Relaxed structures from a DFT study of these cases:
- the reaction Zr(CO)* + CO(g) → Zr(CO)2* at a top Zr atom (originally bonded to 6 F) on β-ZrF4(-111)
- the reaction Zr(CO)2* + 4 F* → Zr vacancy + ZrF4(CO)2(g) at a top Zr atom (originally bonded to 6 F) on β-ZrF4(-111)
- the reaction Zr* + 4 F* → Zr vacancy + ZrF4(g) at a top Zr atom (originally bonded to 6 F) on β-ZrF4(-111)
- the reaction Zr* + 4 F* + 2 CO(g) → Zr vacancy + ZrF4(CO)2(g) at a top Zr atom (originally bonded to 6 F) on β-ZrF4(-111)
- the etch reaction ZrF4(s) + 2 CO(g) → ZrF4(CO)2(g) of bulk ZrF4 (C2/c)
- a top Zr atom (originally bonded to 6 F) carrying 1 CO on β-ZrF4(-111)
- a top Zr atom (originally bonded to 6 F) carrying 2 CO on β-ZrF4(-111)

They can include metastable forms and reference structures, such as a clean host or a free molecule. Learned potentials proposed many of the starting structures, and made any amorphous part.

A slab (C2F108O2Zr27), relaxed in r2SCAN+rVV10 with the first 40 atoms held:
139
Lattice="12.5928 0 0 -5.6259 14.2797 0 0 0 30" pbc="T T F"
F 6.562 5.092 6
F 6.148 13.282 6.018
F -0.37 8.184 6.238
F 1.135 10.67 6.421
F 6.27 8.835 6.526
F -0.159 4.394 6.559
F 0.443 13.901 6.705
F 3.51 0.959 6.776
F 0.489 1.557 6.794
F 4.364 11.042 6.801
F -3.847 11.376 6.829
F 8.179 2.036 6.931
F 2.119 6.652 6.933
F -2.265 6.295 7.135
F 5.268 2.695 7.272
Zr 12.093 0.12 7.498
Zr 0.02 9.569 7.461
F -1.667 10.677 7.642
F 10.385 1.208 7.726
Zr 5.885 4.556 7.659
F 4.163 5.598 7.713
Zr 5.387 9.849 7.846
Zr 4.942 0.502 7.925
Zr -1.109 5.087 8.024
F 9.955 3.728 8.215
F 3.912 8.376 8.154
F -2.123 13.208 8.306
F -4.617 13.315 8.34
F 6.993 10.913 8.529
F 7.528 3.866 8.616
F 1.436 8.527 8.563
Zr -3.421 11.593 8.655
F 5.202 13.104 8.728
Zr 8.681 2.07 8.759
F 0.542 6.084 8.799
Zr 2.582 6.747 8.757
F -1.248 8.412 8.835
F 6.688 1.378 8.873
F 6.454 6.139 8.859
F 0.396 10.797 9.154
F 8.796 0.083 9.432
F -0.258 3.607 9.37
F 6.231 8.579 9.373
F -3.432 9.599 9.356
F -0.095 0.98 9.469
F 4.365 10.822 9.521
F 0.03 13.428 9.477
F 4.052 1.629 9.585
F 5.092 3.974 9.645
F 2.696 4.782 9.696
F -1.972 6.094 9.76
F 10.376 2.129 10.13
F 4.311 6.792 10.104
F 8.273 7.274 10.136
F -1.786 11.534 10.165
F 2.112 12.15 10.183
Zr -2.455 8.023 10.383
Zr 4.043 12.681 10.352
F 1.756 2.575 10.583
F -4.298 12.02 10.609
F 7.991 2.599 10.752
Zr 6.226 7.079 10.754
F 1.841 7.256 10.791
Zr 0.099 11.927 10.845
Zr 3.681 3.226 10.854
Zr -0.325 2.303 10.982
F -0.513 7.864 11.121
F 5.925 12.72 11.089
F 6.849 5.154 11.195
F 0.721 9.958 11.422
F 5.543 8.9 11.631
F -0.889 4.253 11.664
F 9.229 4.629 11.704
F -2.54 9.414 11.793
F 0.204 0.447 11.877
F -0.527 13.777 11.869
F 3.706 14.035 11.865
F 5.696 3.093 12.032
F 3.958 11.323 11.98
F 3.633 1.703 12.21
F -2.559 6.874 12.153
F 3.03 8.97 12.163
F 3.399 4.6 12.265
F -3.179 13.612 12.305
F 7.453 7.446 12.413
F 10.744 1.939 12.459
Zr 7.62 3.61 12.458
F 5.067 6.535 12.504
Zr 1.008 8.201 12.46
F -1.059 11.429 12.542
F 1.406 12.115 12.493
Zr 7.499 12.74 12.504
F 0.693 2.711 12.801
F 6.25 11.092 13.056
F -3.815 11.157 13.08
F 8.016 1.733 13.214
Zr -1.886 5.201 13.173
F -0.243 6.44 13.173
Zr 4.644 9.749 13.239
F 2.163 6.786 13.389
Zr 4.023 0.016 13.549
F -0.772 8.855 13.546
F 5.507 13.471 13.561
F 7.366 5.192 13.735
Zr 9.853 0.673 13.837
F 9.384 3.681 13.835
F 1.518 9.689 13.923
Zr -2.171 10.352 13.986
F 9.06 8.706 14.101
Zr 3.889 5.824 14.184
F 6.368 8.926 14.25
F 2.271 1.112 14.302
F 4.006 8.188 14.32
F -4.806 13.185 14.338
F 0.213 13.368 14.348
F 2.867 13.416 14.282
F -0.676 4.168 14.395
F 4.843 4.184 14.419
F 2.12 4.217 14.452
F 9.53 6.207 14.536
Zr 7.612 7.253 14.522
F 3.581 10.944 14.504
F -2.218 12.636 14.493
F 4.792 1.373 14.638
F 11.798 1.477 14.641
Zr 1.523 11.764 14.562
Zr 0.936 2.628 14.9
F 5.764 6.532 15.026
F -0.325 10.953 14.95
F 9.408 1.213 15.586
F -2.685 10.368 15.795
F 3.272 6.086 15.946
F 7.927 7.509 16.352
F 1.823 11.918 16.41
C 3.023 2.717 16.465
C 0.829 0.613 16.56
F 0.358 3.311 16.581
O 3.858 2.915 17.183
O -4.97 14.058 17.287

A slab (C2F108O2Zr27), relaxed in r2SCAN+rVV10 with the first 40 atoms held:
139
Lattice="12.5928 0 0 -5.6259 14.2797 0 0 0 30" pbc="T T F"
F 6.562 5.092 6
F 6.148 13.282 6.018
F -0.37 8.184 6.238
F 1.135 10.67 6.421
F 6.27 8.835 6.526
F -0.159 4.394 6.559
F 0.443 13.901 6.705
F 3.51 0.959 6.776
F 0.489 1.557 6.794
F 4.364 11.042 6.801
F -3.847 11.376 6.829
F 8.179 2.036 6.931
F 2.119 6.652 6.933
F -2.265 6.295 7.135
F 5.268 2.695 7.272
Zr 12.093 0.12 7.498
Zr 0.02 9.569 7.461
F -1.667 10.677 7.642
F 10.385 1.208 7.726
Zr 5.885 4.556 7.659
F 4.163 5.598 7.713
Zr 5.387 9.849 7.846
Zr 4.942 0.502 7.925
Zr -1.109 5.087 8.024
F 9.955 3.728 8.215
F 3.912 8.376 8.154
F -2.123 13.208 8.306
F -4.617 13.315 8.34
F 6.993 10.913 8.529
F 7.528 3.866 8.616
F 1.436 8.527 8.563
Zr -3.421 11.593 8.655
F 5.202 13.104 8.728
Zr 8.681 2.07 8.759
F 0.542 6.084 8.799
Zr 2.582 6.747 8.757
F -1.248 8.412 8.835
F 6.688 1.378 8.873
F 6.454 6.139 8.859
F 0.396 10.797 9.154
F -0.294 3.619 9.391
F 6.147 8.536 9.439
F -3.431 9.597 9.355
F 0.05 13.426 9.45
F 8.828 0.104 9.475
F -0.212 0.959 9.508
F 3.998 1.659 9.548
F 4.978 4.014 9.543
F 4.405 10.834 9.548
F 2.578 4.773 9.609
F -2.028 6.1 9.738
F 4.303 6.723 10.095
F 10.309 2.196 10.195
F 8.228 7.344 10.242
F -1.763 11.523 10.16
F 2.161 12.163 10.171
Zr -2.459 8.032 10.377
Zr 4.095 12.701 10.377
F 1.654 2.51 10.548
F -4.244 12.043 10.607
F 7.883 2.476 10.795
Zr 3.533 3.282 10.768
Zr 6.235 6.933 10.795
F 1.846 7.26 10.81
Zr 0.14 11.934 10.832
Zr -0.384 2.315 11.012
F 5.995 12.767 11.077
F -0.541 7.852 11.166
F 7.048 5.066 11.259
F 0.813 9.934 11.35
F -1.023 4.305 11.638
F 5.287 3.517 11.849
F 5.633 8.71 11.764
F -2.568 9.351 11.832
F -0.496 13.681 11.848
F 0.261 0.502 11.921
F 3.804 14.037 11.914
F 4.023 11.343 12.007
F 3.61 1.74 12.143
F -2.652 6.764 12.091
F 3.033 4.599 12.215
F 3.084 9.004 12.154
F -3.102 13.682 12.324
F 5.009 6.267 12.411
F 10.819 1.927 12.548
F 9.176 4.116 12.539
Zr 1.036 8.26 12.45
F -0.947 11.293 12.494
F 1.476 12.071 12.482
Zr -4.983 12.783 12.5
Zr 7.162 3.184 12.556
F 7.395 7.188 12.614
F 0.638 2.868 12.81
F 6.363 11.016 12.926
F 6.004 1.573 13.126
F -3.733 11.167 13.061
Zr -1.877 5.254 13.2
F -0.257 6.429 13.213
Zr 4.713 9.776 13.221
Zr 4.183 0.213 13.546
F 8.452 1.839 13.5
F 2.133 6.867 13.457
F 5.66 13.34 13.541
F -0.733 8.865 13.57
Zr 10.043 0.563 13.929
F 1.556 9.714 13.909
Zr -2.095 10.434 14.005
F 7.191 4.36 14.06
Zr 3.823 5.771 14.11
F 2.297 1.266 14.17
F 4.165 8.094 14.186
F 9.157 8.707 14.205
F -2.025 12.687 14.308
F -4.669 13.167 14.349
F 3.012 13.346 14.295
F 0.383 13.418 14.329
F 4.552 4.022 14.374
F 6.428 9.04 14.423
F -0.975 4.051 14.477
F 1.936 4.399 14.517
F 9.313 6.052 14.514
F 3.654 10.877 14.541
F 11.96 1.362 14.638
Zr 1.584 11.79 14.567
Zr 7.622 7.397 14.67
F 5.886 6.386 14.841
Zr 0.976 2.652 14.896
F -0.267 10.981 14.98
F 4.492 0.977 15.263
F 9.711 0.955 15.745
F -2.69 10.541 15.79
F 3.419 6.129 15.916
C 3.008 2.855 16.447
F 1.905 11.889 16.418
C 1.132 0.617 16.539
F 7.901 7.484 16.527
F 0.329 3.255 16.585
O 3.763 3.088 17.239
O -4.496 14.041 17.262

A slab (C2F108O2Zr27), relaxed in r2SCAN+rVV10 with the first 40 atoms held:
139
Lattice="12.5928 0 0 -5.6259 14.2797 0 0 0 30" pbc="T T F"
F 6.562 5.092 6
F 6.148 13.282 6.018
F -0.37 8.184 6.238
F 1.135 10.67 6.421
F 6.27 8.835 6.526
F -0.159 4.394 6.559
F 0.443 13.901 6.705
F 3.51 0.959 6.776
F 0.489 1.557 6.794
F 4.364 11.042 6.801
F -3.847 11.376 6.829
F 8.179 2.036 6.931
F 2.119 6.652 6.933
F -2.265 6.295 7.135
F 5.268 2.695 7.272
Zr 12.093 0.12 7.498
Zr 0.02 9.569 7.461
F -1.667 10.677 7.642
F 10.385 1.208 7.726
Zr 5.885 4.556 7.659
F 4.163 5.598 7.713
Zr 5.387 9.849 7.846
Zr 4.942 0.502 7.925
Zr -1.109 5.087 8.024
F 9.955 3.728 8.215
F 3.912 8.376 8.154
F -2.123 13.208 8.306
F -4.617 13.315 8.34
F 6.993 10.913 8.529
F 7.528 3.866 8.616
F 1.436 8.527 8.563
Zr -3.421 11.593 8.655
F 5.202 13.104 8.728
Zr 8.681 2.07 8.759
F 0.542 6.084 8.799
Zr 2.582 6.747 8.757
F -1.248 8.412 8.835
F 6.688 1.378 8.873
F 6.454 6.139 8.859
F 0.396 10.797 9.154
F -0.294 3.619 9.391
F 6.147 8.537 9.439
F -3.431 9.597 9.356
F 0.049 13.426 9.45
F 8.828 0.104 9.475
F -0.212 0.959 9.509
F 3.998 1.66 9.548
F 4.978 4.014 9.542
F 4.405 10.834 9.548
F 2.577 4.773 9.61
F -2.028 6.1 9.739
F 4.303 6.724 10.095
F 10.309 2.195 10.196
F 8.228 7.344 10.242
F -1.763 11.522 10.16
F 2.16 12.163 10.172
Zr -2.459 8.032 10.377
Zr 4.095 12.7 10.377
F 1.653 2.511 10.549
F -4.245 12.043 10.608
F 7.882 2.478 10.794
Zr 3.533 3.282 10.768
Zr 6.235 6.934 10.795
F 1.845 7.26 10.81
Zr 0.141 11.934 10.832
Zr -0.384 2.315 11.013
F 5.995 12.766 11.077
F -0.541 7.853 11.166
F 7.048 5.066 11.259
F 0.814 9.934 11.35
F -1.022 4.305 11.639
F 5.286 3.518 11.848
F 5.635 8.71 11.765
F -2.569 9.35 11.834
F -0.495 13.681 11.848
F 0.26 0.502 11.922
F 3.804 14.038 11.913
F 4.022 11.343 12.006
F 3.611 1.74 12.142
F -2.651 6.763 12.091
F 3.032 4.598 12.217
F 3.085 9.003 12.153
F -3.102 13.682 12.325
F 5.008 6.268 12.411
F 10.82 1.929 12.55
F 9.177 4.116 12.539
Zr 1.037 8.26 12.45
F -0.948 11.291 12.492
F 1.475 12.07 12.482
Zr -4.983 12.783 12.501
Zr 7.161 3.186 12.555
F 7.395 7.186 12.614
F 0.637 2.866 12.813
F 6.364 11.017 12.927
F 6.001 1.576 13.129
F -3.732 11.167 13.061
Zr -1.876 5.254 13.201
F -0.255 6.43 13.212
Zr 4.712 9.776 13.221
Zr 4.184 0.212 13.546
F 8.45 1.838 13.491
F 2.135 6.867 13.456
F 5.66 13.34 13.541
F -0.733 8.864 13.57
Zr 10.041 0.564 13.927
F 1.557 9.712 13.909
Zr -2.096 10.433 14.004
F 7.193 4.364 14.058
Zr 3.822 5.769 14.11
F 2.3 1.27 14.168
F 4.164 8.097 14.188
F 9.157 8.704 14.207
F -2.023 12.687 14.307
F 3.012 13.346 14.293
F 0.385 13.418 14.33
F 4.554 4.021 14.374
F 6.429 9.037 14.424
F -4.669 13.167 14.35
F -0.974 4.052 14.478
F 1.938 4.395 14.521
F 9.316 6.05 14.515
F 3.654 10.879 14.54
F 11.958 1.36 14.643
Zr 1.585 11.789 14.567
Zr 7.621 7.394 14.67
F 5.883 6.387 14.841
Zr 0.975 2.649 14.899
F -0.267 10.98 14.979
F 4.491 0.975 15.264
F 9.696 0.968 15.737
F -2.691 10.544 15.788
F 3.417 6.129 15.915
F 1.907 11.885 16.417
C 1.182 0.614 16.536
C 3.017 2.862 16.451
F 7.901 7.476 16.527
F 0.326 3.252 16.586
O 3.784 3.105 17.229
O -4.368 14.043 17.259
